Relaxed surfaces of TaNiB2 (Pnma)

Miller indices refer to the conventional cell with roughly a = 6.0 Å, b = 3.1 Å, c = 8.2 Å. A slab's termination, or an adsorbate's site, needn't be the most stable one. Unless it was free, the lattice is the bulk crystal's, which may come from another functional.

A (001) slab (8 B, 4 Ni and 4 Ta atoms), relaxed in RPBE:
16
Lattice="3.1317 0 0 0 6.08 0 0 0 21.7684" pbc="T T F"
B 2.349 2.102 7.517
Ni 2.349 0.039 7.816
B 0.783 1.461 7.941
Ta 0.783 3.786 7.877
B 2.349 4.601 9.461
Ni 0.783 6.072 9.727
Ta 2.349 2.198 9.966
B 0.783 4.061 10.232
B 0.783 1.021 11.536
Ta 2.349 5.238 11.803
Ni 0.783 3.032 12.041
B 2.349 1.561 12.308
B 0.783 4.501 13.827
Ta 0.783 0.746 13.891
Ni 2.349 3.079 13.953
B 2.349 5.142 14.251

A (001) slab with CO added as an adsorbate (16 B, 1 C, 8 Ni, 1 O and 8 Ta atoms), relaxed in RPBE with the first 16 atoms held:
34
Lattice="-6.2633 0 0 -3.1317 -6.08 0 0 0 21.7684" pbc="T T F"
B -7.046 -3.978 6.267
B -3.915 -3.978 6.267
Ni -7.046 -6.041 6.566
Ni -3.915 -6.041 6.566
Ta -5.48 -2.294 6.627
Ta -2.349 -2.294 6.627
B -8.612 -4.619 6.691
B -5.48 -4.619 6.691
B -3.915 -1.479 8.211
B -0.783 -1.479 8.211
Ni -5.48 -0.008 8.477
Ni -2.349 -0.008 8.477
Ta -7.046 -3.882 8.716
Ta -3.915 -3.882 8.716
B -5.48 -2.019 8.982
B -2.349 -2.019 8.982
B -8.608 -5.055 10.292
B -5.484 -5.055 10.292
Ta -0.783 -0.87 10.549
Ta -3.915 -0.827 10.54
Ni -5.387 -3.04 10.808
Ni -2.443 -3.04 10.808
B -3.915 -4.568 11.037
B -7.046 -4.481 11.067
B -5.481 -1.558 12.529
B -2.348 -1.558 12.529
Ta -8.607 -5.334 12.645
Ta -5.486 -5.334 12.645
Ni -7.046 -2.972 12.63
Ni -3.915 -3.035 12.889
B -3.915 -0.911 12.988
B -0.783 -0.924 12.986
C -3.915 -3.685 14.523
O -3.915 -3.95 15.66

A (001) slab with CO added as an adsorbate (16 B, 1 C, 8 Ni, 1 O and 8 Ta atoms), relaxed in RPBE with the first 16 atoms held:
34
Lattice="-6.2633 0 0 -3.1317 -6.08 0 0 0 21.7684" pbc="T T F"
B -7.046 -3.978 6.267
B -3.915 -3.978 6.267
Ni -7.046 -6.041 6.566
Ni -3.915 -6.041 6.566
Ta -5.48 -2.294 6.627
Ta -2.349 -2.294 6.627
B -8.612 -4.619 6.691
B -5.48 -4.619 6.691
B -3.915 -1.479 8.211
B -0.783 -1.479 8.211
Ni -5.48 -0.008 8.477
Ni -2.349 -0.008 8.477
Ta -7.046 -3.882 8.716
Ta -3.915 -3.882 8.716
B -5.48 -2.019 8.982
B -2.349 -2.019 8.982
B -8.601 -5.065 10.296
B -5.487 -5.073 10.305
Ta -3.919 -0.831 10.547
Ta -0.776 -0.837 10.546
Ni -5.44 -3.066 10.76
Ni -2.402 -3.056 10.805
B -3.909 -4.549 11.04
B -7.05 -4.52 11.089
B -2.358 -1.574 12.5
Ni -7.002 -2.983 12.625
B -5.477 -1.539 12.559
Ta -8.612 -5.33 12.726
Ta -5.432 -5.321 12.727
Ni -3.995 -2.976 12.75
B -0.789 -0.991 12.934
B -3.905 -0.913 12.984
C -4.041 -4.548 14.112
O -2.971 -4.514 14.764
